Relaxed surfaces of PdAg3 (Cmmm)

Miller indices refer to the conventional cell with roughly a = 8.1 Å, b = 5.8 Å, c = 2.8 Å. A slab's termination, or an adsorbate's site, needn't be the most stable one. Unless it was free, the lattice is the bulk crystal's, which may come from another functional.

A (201) slab (12 Ag and 4 Pd atoms), relaxed in RPBE:
16
Lattice="5.8338 0 0 -2.8624 5.0833 0 0 0 21.6014" pbc="T T F"
Ag 2.884 0.033 7.194
Ag 1.439 2.569 7.158
Ag 4.357 2.554 7.194
Pd 5.784 0.029 7.346
Ag 1.404 0.897 9.618
Pd 4.3 0.896 9.612
Ag -0.044 3.436 9.581
Ag 2.879 3.419 9.618
Ag -0.122 1.763 11.983
Pd 2.816 1.764 11.989
Ag -1.535 4.307 12.021
Ag 1.376 4.324 11.983
Pd 1.333 2.631 14.256
Ag 2.759 0.106 14.407
Ag 5.678 0.091 14.444
Ag 4.233 2.627 14.407

A (201) slab with H added as an adsorbate (12 Ag, 1 H and 4 Pd atoms), relaxed in RPBE with the first 8 atoms held:
17
Lattice="5.8338 0 0 -2.8624 5.0833 0 0 0 21.6014" pbc="T T F"
Ag 2.884 0.033 5.944
Ag 1.439 2.569 5.908
Ag 4.357 2.554 5.944
Pd 5.784 0.029 6.096
Ag -0.044 3.436 8.331
Ag 1.404 0.897 8.368
Pd 4.3 0.896 8.362
Ag 2.879 3.419 8.368
Ag -0.125 1.763 10.736
Ag 1.374 4.328 10.736
Pd 2.811 1.767 10.799
Ag -1.55 4.316 10.776
Pd 1.282 2.661 13.074
Ag 2.723 0.134 13.215
Ag 5.638 0.115 13.202
Ag 4.191 2.645 13.215
H 0.054 3.378 14.026

A (201) slab with H added as an adsorbate (12 Ag, 1 H and 4 Pd atoms), relaxed in RPBE with the first 8 atoms held:
17
Lattice="5.8338 0 0 -2.8624 5.0833 0 0 0 21.6014" pbc="T T F"
Ag 2.884 0.033 5.944
Ag 1.439 2.569 5.908
Ag 4.357 2.554 5.944
Pd 5.784 0.029 6.096
Ag -0.044 3.436 8.331
Ag 1.404 0.897 8.368
Pd 4.3 0.896 8.362
Ag 2.879 3.419 8.368
Ag -0.125 1.769 10.721
Pd 2.814 1.78 10.759
Ag -1.55 4.312 10.791
Ag 1.375 4.332 10.76
Pd 1.27 2.593 13.07
Ag 2.715 0.078 13.187
Ag 4.175 2.605 13.204
Ag 5.624 0.058 13.267
H 0.039 1.938 14.042

A (201) slab with H added as an adsorbate (12 Ag, 1 H and 4 Pd atoms), relaxed in RPBE with the first 8 atoms held:
17
Lattice="5.8338 0 0 -2.8624 5.0833 0 0 0 21.6014" pbc="T T F"
Ag 2.884 0.033 5.944
Ag 1.439 2.569 5.908
Ag 4.357 2.554 5.944
Pd 5.784 0.029 6.096
Ag -0.044 3.436 8.331
Ag 1.404 0.897 8.368
Pd 4.3 0.896 8.362
Ag 2.879 3.419 8.368
Ag -0.107 1.754 10.745
Pd 2.832 1.754 10.736
Ag 1.39 4.316 10.745
Ag -1.511 4.293 10.782
Pd 1.383 2.602 13.073
Ag 2.818 0.054 13.205
Ag 5.734 0.059 13.222
Ag 4.307 2.601 13.205
H 2.608 1.885 13.998
